Relaxed point defects in Zr4Ti5N10 (P-1)

Each is one defect in a periodic cell, named by the atoms that it adds and removes. Nearby atoms may have rearranged, and its site needn't be the most stable one. Unless it was free, the lattice is the bulk crystal's, which may come from another functional.

One interstitial He atom (HeN10Ti5Zr4), relaxed in r2SCAN with the lattice free:
20
Lattice="5.3664 0.0001 -0.0026 3.5773 5.9592 -0.0152 0.8907 1.9766 6.6063" pbc="T T T"
Ti 4.565 2.874 0.063
He 3.672 5.852 0.057
N 2.723 3.837 0.704
N 3.59 1.092 0.805
Zr 6.329 5.074 1.315
Ti 1.739 2.02 1.353
N 5.454 3.109 2.022
N 4.592 6.227 2.156
Ti 4.538 1.26 2.613
Zr 3.66 4.288 2.619
N 2.775 2.316 3.346
N 7.245 5.409 3.386
Zr 6.361 3.437 4.113
Ti 5.483 6.464 4.12
N 5.429 1.498 4.577
N 4.567 4.616 4.711
Zr 3.691 2.651 5.417
Ti 8.282 5.705 5.38
N 6.432 6.632 5.927
N 7.297 3.887 6.029
